Relaxed point defects in CaFeO2 (P-421m)

Each is one defect in a periodic cell, named by the atoms that it adds and removes. Nearby atoms may have rearranged, and its site needn't be the most stable one. Unless it was free, the lattice is the bulk crystal's, which may come from another functional.

One interstitial N atom (Ca16Fe16NO32, net moment 1 μB), relaxed in r2SCAN+U with the lattice free:
65
Lattice="5.5079 5.4934 -6.862 5.4682 -5.4602 6.8567 5.4747 -5.4809 -6.8785" pbc="T T T"
O 12.16 -1.537 -10.753
Fe 8.236 -2.726 -10.265
Fe 10.961 -0.026 -10.309
O 9.484 -1.248 -9.766
Ca 11.011 -2.796 -8.821
Ca 8.116 0.002 -8.356
O 9.757 -3.96 -7.152
O 12.174 -1.556 -7.248
O 6.688 -1.504 -7.159
O 6.764 4.12 -7.243
Fe 5.564 -5.424 -6.944
Fe 10.891 -0.024 -6.935
Fe 8.231 -2.717 -6.85
Fe 13.71 -2.713 -6.789
O 6.984 -4.286 -6.524
O 12.558 -4.287 -6.482
O 6.909 1.317 -6.463
O 9.426 -1.222 -6.428
Ca 5.484 -2.732 -5.392
Ca 10.989 -2.717 -5.409
Ca 5.314 2.763 -5.374
Ca 13.715 -5.608 -4.907
Ca 8.239 -5.474 -4.913
Ca 8.218 0.042 -4.901
O 4.221 -4.042 -3.892
O 9.73 -3.915 -3.887
O 6.732 -1.519 -3.884
O 12.235 -1.404 -3.876
Fe 8.23 -2.719 -3.478
O 12.165 -6.858 -3.438
Fe 10.919 -5.384 -3.386
Fe 5.54 -0.057 -3.371
O 4.273 1.4 -3.395
O 6.993 -4.267 -3.16
O 9.385 -6.66 -3.09
O 12.441 -4.134 -3.053
O 4.013 -1.311 -3.054
O 9.463 -1.173 -3.111
O 7.068 1.218 -3.062
Ca 10.92 -8.128 -1.967
Ca 5.476 -2.841 -1.979
Ca 10.98 -2.605 -1.983
Ca 8.137 -5.529 -1.51
Ca 2.88 0.035 -1.507
Ca 8.315 0.069 -1.487
O 9.683 -3.943 -0.587
O 6.777 -1.48 -0.584
O 4.139 -4.003 -0.443
O 9.851 -9.438 -0.343
Fe 8.168 -2.79 -0.102
Fe 10.908 -5.416 -0.019
O 6.865 -4.278 0.017
Fe 5.546 -0.018 -0.005
Fe 2.742 -2.73 0.064
O 9.673 -1.06 0.075
O 9.396 -6.661 0.387
O 4.049 -1.259 0.413
Ca 5.646 -2.715 1.505
N 8.267 -2.67 1.676
Ca 8.223 -5.312 1.967
O 4.29 -3.902 3.003
Fe 8.208 -8.203 3.361
Fe 5.49 -5.42 3.402
Fe 2.732 -2.727 3.372
O 6.967 -4.192 3.931
